Relaxed point defects in NiSi64 (R-3m)

Each is one defect in a periodic cell, named by the atoms that it adds and removes. Nearby atoms may have rearranged, and its site needn't be the most stable one. Unless it was free, the lattice is the bulk crystal's, which may come from another functional.

One interstitial C atom (CNiSi64, charge +2), loosely relaxed in r2SCAN:
66
Lattice="-7.7048 4.4484 6.3027 -7.7048 -4.4484 -6.3027 0 -8.8968 6.3027" pbc="T T T"
Ni -7.764 -4.544 -5.965
Si -9.362 -3.204 -3.562
Si -7.654 -6.672 -3.462
Si -5.678 -3.322 -3.464
Si -7.592 -4.445 -2.688
Si -1.915 -1.351 -0.506
Si -9.59 -7.767 -0.374
Si -5.725 -7.753 -0.366
Si -3.814 -4.479 -0.367
Si -11.515 -4.413 -0.446
Si -7.683 -4.438 -0.358
Si -13.428 -1.076 -0.423
Si -9.623 -1.099 -0.37
Si -5.768 -1.103 -0.38
Si -7.65 -11.025 -0.163
Si -9.619 -5.53 0.402
Si -5.77 -5.533 0.404
Si -3.887 -2.277 0.448
Si -11.543 -2.222 0.431
Si -7.691 -2.216 0.418
Si -7.64 -8.767 0.502
C -8.861 -11.917 0.94
Si -5.792 -5.496 2.732
Si -9.586 1.082 2.727
Si -5.718 1.144 2.74
Si -11.52 -8.884 2.759
Si -3.834 -8.893 2.752
Si -7.653 -8.815 2.842
Si -13.497 -5.558 2.796
Si -9.632 -5.523 2.758
Si -1.903 -5.545 2.804
Si -11.533 -2.221 2.786
Si -7.672 -2.208 2.77
Si -3.799 -2.18 2.789
Si -3.889 -6.64 3.437
Si -3.717 0.091 3.443
Si -11.551 -6.653 3.53
Si -7.642 0.021 3.526
Si -5.743 -9.981 3.576
Si -9.581 -9.921 3.593
Si -7.7 -6.591 3.579
Si -13.439 -3.342 3.594
Si -9.597 -3.31 3.566
Si -5.737 -3.29 3.563
Si -1.897 -3.322 3.578
Si -11.479 -0.006 3.589
Si -4.135 -6.551 5.755
Si -11.54 -6.631 5.877
Si -7.774 -6.616 5.929
Si -9.598 -3.32 5.924
Si -5.75 -3.321 5.92
Si -7.686 -0.039 5.878
Si -2.522 -8.081 6.269
Si -9.66 -7.773 6.689
Si -5.897 -7.776 6.697
Si -11.523 -4.426 6.707
Si -7.679 -4.404 6.74
Si -3.811 -4.419 6.712
Si -9.599 -1.114 6.747
Si -5.742 -1.094 6.704
Si -13.371 -7.776 6.795
Si -7.619 2.114 6.798
Si -7.678 -4.414 9.101
Si -9.607 -5.59 9.761
Si -5.742 -5.534 9.835
Si -7.729 -2.222 9.992

One interstitial C atom (CNiSi64), loosely relaxed in r2SCAN:
66
Lattice="-7.7048 4.4484 6.3027 -7.7048 -4.4484 -6.3027 0 -8.8968 6.3027" pbc="T T T"
Ni -7.705 -4.417 -5.759
C -7.702 -3.735 -3.836
Si -9.462 -3.117 -3.708
Si -5.94 -3.117 -3.704
Si -7.708 -7.069 -3.52
Si -7.711 -5.012 -2.575
Si -7.705 -11.103 -0.487
Si -9.638 -7.816 -0.366
Si -5.773 -7.815 -0.367
Si -11.522 -4.41 -0.429
Si -3.886 -4.41 -0.428
Si -13.493 -1.08 -0.397
Si -9.644 -1.085 -0.384
Si -5.766 -1.083 -0.383
Si -1.917 -1.08 -0.397
Si -7.707 -4.485 -0.317
Si -7.705 -8.917 0.413
Si -9.651 -5.579 0.403
Si -5.761 -5.577 0.399
Si -11.578 -2.193 0.401
Si -7.705 -2.204 0.357
Si -3.833 -2.193 0.401
Si -11.568 -8.905 2.735
Si -3.842 -8.906 2.734
Si -13.456 -5.611 2.684
Si -1.955 -5.614 2.685
Si -9.629 -5.519 2.739
Si -5.78 -5.517 2.736
Si -7.706 -2.206 2.724
Si -9.703 1.134 2.734
Si -5.706 1.135 2.733
Si -7.705 -8.821 2.776
Si -11.599 -2.192 2.76
Si -3.811 -2.192 2.76
Si -11.526 -6.676 3.458
Si -3.886 -6.678 3.457
Si -7.703 -6.602 3.548
Si -9.647 -3.288 3.528
Si -5.764 -3.287 3.527
Si -7.704 0.032 3.491
Si -11.728 0.059 3.51
Si -3.68 0.059 3.509
Si -9.632 -9.912 3.576
Si -5.778 -9.91 3.576
Si -13.409 -3.46 3.595
Si -2.004 -3.464 3.595
Si -11.498 -6.629 5.79
Si -3.912 -6.627 5.789
Si -7.705 0.034 5.848
Si -7.706 -6.645 5.911
Si -9.63 -3.308 5.887
Si -5.781 -3.306 5.886
Si -13.401 -7.685 6.594
Si -2.009 -7.685 6.592
Si -9.644 -1.071 6.635
Si -5.766 -1.069 6.633
Si -9.634 -7.751 6.68
Si -5.776 -7.749 6.68
Si -11.535 -4.444 6.685
Si -7.705 -4.416 6.684
Si -3.876 -4.443 6.685
Si -7.705 2.205 6.758
Si -7.705 -4.465 9.044
Si -7.704 -2.223 9.779
Si -9.639 -5.551 9.855
Si -5.771 -5.55 9.855

One interstitial C atom (CNiSi64, charge -2), loosely relaxed in r2SCAN:
66
Lattice="-7.7048 4.4484 6.3027 -7.7048 -4.4484 -6.3027 0 -8.8968 6.3027" pbc="T T T"
Ni -7.688 -4.384 -5.747
C -7.685 -3.776 -3.78
Si -5.95 -3.183 -3.697
Si -9.43 -3.114 -3.73
Si -7.724 -6.99 -3.454
Si -8.236 -4.978 -2.489
Si -7.673 -11.1 -0.511
Si -11.474 -4.413 -0.465
Si -9.633 -7.807 -0.384
Si -5.762 -7.792 -0.375
Si -3.859 -4.408 -0.441
Si -13.495 -1.082 -0.398
Si -9.632 -1.091 -0.386
Si -5.768 -1.089 -0.391
Si -1.906 -1.064 -0.389
Si -7.671 -4.485 -0.324
Si -7.7 -8.91 0.401
Si -9.609 -5.562 0.391
Si -5.734 -5.548 0.403
Si -11.573 -2.2 0.391
Si -7.696 -2.217 0.375
Si -3.831 -2.188 0.397
Si -11.57 -8.918 2.738
Si -3.851 -8.922 2.739
Si -13.455 -5.581 2.673
Si -1.972 -5.648 2.688
Si -9.642 -5.548 2.73
Si -5.769 -5.515 2.739
Si -7.706 -2.197 2.738
Si -9.728 1.127 2.743
Si -5.713 1.066 2.744
Si -7.696 -8.83 2.771
Si -11.586 -2.192 2.753
Si -3.786 -2.197 2.757
Si -11.543 -6.681 3.462
Si -3.9 -6.7 3.473
Si -7.701 -6.607 3.537
Si -9.643 -3.305 3.519
Si -5.753 -3.271 3.52
Si -7.74 0.05 3.498
Si -11.737 0.063 3.493
Si -3.572 0.06 3.478
Si -5.781 -9.952 3.561
Si -9.624 -9.918 3.571
Si -1.983 -3.5 3.569
Si -13.417 -3.419 3.577
Si -11.497 -6.627 5.793
Si -3.913 -6.629 5.798
Si -7.693 -6.648 5.896
Si -9.624 -3.308 5.881
Si -5.774 -3.29 5.884
Si -7.703 0.06 5.861
Si -13.384 -7.684 6.602
Si -1.987 -7.652 6.575
Si -9.629 -1.071 6.635
Si -5.744 -1.038 6.616
Si -9.626 -7.75 6.682
Si -5.78 -7.757 6.691
Si -11.534 -4.438 6.686
Si -7.697 -4.417 6.684
Si -3.868 -4.435 6.685
Si -7.704 2.227 6.809
Si -7.686 -4.478 9.048
Si -5.767 -5.596 9.85
Si -7.693 -2.225 9.759
Si -9.634 -5.551 9.859

One interstitial C atom (CNiSi64, charge -1, atomic moments summing to 0.3 μB), loosely relaxed in r2SCAN:
66
Lattice="-7.7048 4.4484 6.3027 -7.7048 -4.4484 -6.3027 0 -8.8968 6.3027" pbc="T T T"
Ni -7.695 -4.393 -5.754
C -7.672 -3.754 -3.806
Si -9.427 -3.118 -3.723
Si -5.928 -3.149 -3.701
Si -7.727 -7.034 -3.488
Si -8.031 -4.994 -2.525
Si -7.688 -11.101 -0.503
Si -9.637 -7.809 -0.38
Si -5.772 -7.801 -0.373
Si -11.497 -4.414 -0.445
Si -3.874 -4.41 -0.438
Si -13.493 -1.077 -0.394
Si -9.64 -1.086 -0.386
Si -5.767 -1.09 -0.388
Si -1.914 -1.07 -0.396
Si -7.698 -4.486 -0.308
Si -7.705 -8.913 0.404
Si -9.632 -5.571 0.412
Si -5.753 -5.561 0.399
Si -11.575 -2.197 0.396
Si -7.705 -2.21 0.365
Si -3.83 -2.193 0.4
Si -11.568 -8.912 2.738
Si -3.849 -8.914 2.735
Si -13.454 -5.594 2.682
Si -1.969 -5.642 2.686
Si -9.638 -5.534 2.745
Si -5.775 -5.519 2.735
Si -7.708 -2.203 2.729
Si -9.704 1.132 2.734
Si -5.7 1.107 2.739
Si -7.698 -8.827 2.772
Si -11.597 -2.188 2.756
Si -3.799 -2.199 2.761
Si -11.535 -6.68 3.464
Si -3.895 -6.694 3.465
Si -7.702 -6.606 3.542
Si -9.649 -3.295 3.524
Si -5.761 -3.283 3.524
Si -7.711 0.038 3.495
Si -11.723 0.067 3.498
Si -3.621 0.059 3.491
Si -9.625 -9.917 3.572
Si -5.778 -9.934 3.568
Si -1.995 -3.496 3.575
Si -13.422 -3.435 3.583
Si -11.497 -6.625 5.792
Si -3.911 -6.628 5.795
Si -7.695 -6.647 5.903
Si -9.627 -3.306 5.884
Si -5.776 -3.299 5.886
Si -7.7 0.051 5.857
Si -13.389 -7.68 6.597
Si -1.998 -7.668 6.581
Si -9.636 -1.069 6.636
Si -5.753 -1.056 6.627
Si -5.774 -7.757 6.686
Si -9.627 -7.749 6.677
Si -11.537 -4.438 6.683
Si -7.7 -4.416 6.683
Si -3.871 -4.439 6.686
Si -7.709 2.221 6.784
Si -7.695 -4.471 9.045
Si -7.699 -2.224 9.766
Si -9.637 -5.55 9.855
Si -5.767 -5.57 9.856

One interstitial C atom (CNiSi64, charge +1, atomic moments summing to 0.6 μB), loosely relaxed in r2SCAN:
66
Lattice="-7.7048 4.4484 6.3027 -7.7048 -4.4484 -6.3027 0 -8.8968 6.3027" pbc="T T T"
Ni -7.705 -4.386 -5.717
C -7.704 -3.736 -3.788
Si -9.483 -3.129 -3.721
Si -5.925 -3.129 -3.721
Si -7.706 -7.052 -3.547
Si -7.708 -5.024 -2.519
Si -7.705 -11.07 -0.483
Si -9.643 -7.806 -0.378
Si -5.767 -7.806 -0.379
Si -11.523 -4.417 -0.433
Si -3.887 -4.417 -0.433
Si -13.472 -1.089 -0.386
Si -9.641 -1.087 -0.394
Si -5.769 -1.087 -0.394
Si -1.938 -1.089 -0.387
Si -7.705 -4.476 -0.283
Si -7.705 -8.887 0.407
Si -9.656 -5.579 0.407
Si -5.754 -5.579 0.406
Si -11.559 -2.206 0.401
Si -7.705 -2.195 0.361
Si -3.851 -2.206 0.401
Si -11.572 -8.906 2.741
Si -3.838 -8.906 2.741
Si -13.458 -5.613 2.688
Si -1.953 -5.614 2.688
Si -9.632 -5.522 2.744
Si -5.778 -5.522 2.743
Si -7.705 -2.21 2.726
Si -9.701 1.128 2.739
Si -5.708 1.128 2.739
Si -7.705 -8.811 2.763
Si -11.589 -2.197 2.754
Si -3.821 -2.197 2.755
Si -11.528 -6.676 3.469
Si -3.883 -6.676 3.468
Si -7.705 -6.6 3.549
Si -9.643 -3.292 3.525
Si -5.767 -3.292 3.525
Si -11.723 0.047 3.507
Si -7.705 0.024 3.489
Si -3.686 0.046 3.507
Si -9.623 -9.906 3.561
Si -5.787 -9.906 3.561
Si -13.406 -3.453 3.577
Si -2.004 -3.454 3.577
Si -11.479 -6.616 5.798
Si -3.931 -6.616 5.798
Si -7.705 0.008 5.841
Si -7.705 -6.645 5.909
Si -9.627 -3.309 5.882
Si -5.783 -3.309 5.883
Si -13.39 -7.672 6.568
Si -2.02 -7.673 6.568
Si -9.647 -1.077 6.636
Si -5.763 -1.077 6.636
Si -9.628 -7.754 6.683
Si -5.782 -7.754 6.683
Si -11.532 -4.436 6.689
Si -7.705 -4.418 6.681
Si -3.878 -4.436 6.689
Si -7.705 2.189 6.729
Si -7.705 -4.462 9.037
Si -7.705 -2.225 9.78
Si -9.628 -5.553 9.855
Si -5.782 -5.553 9.855
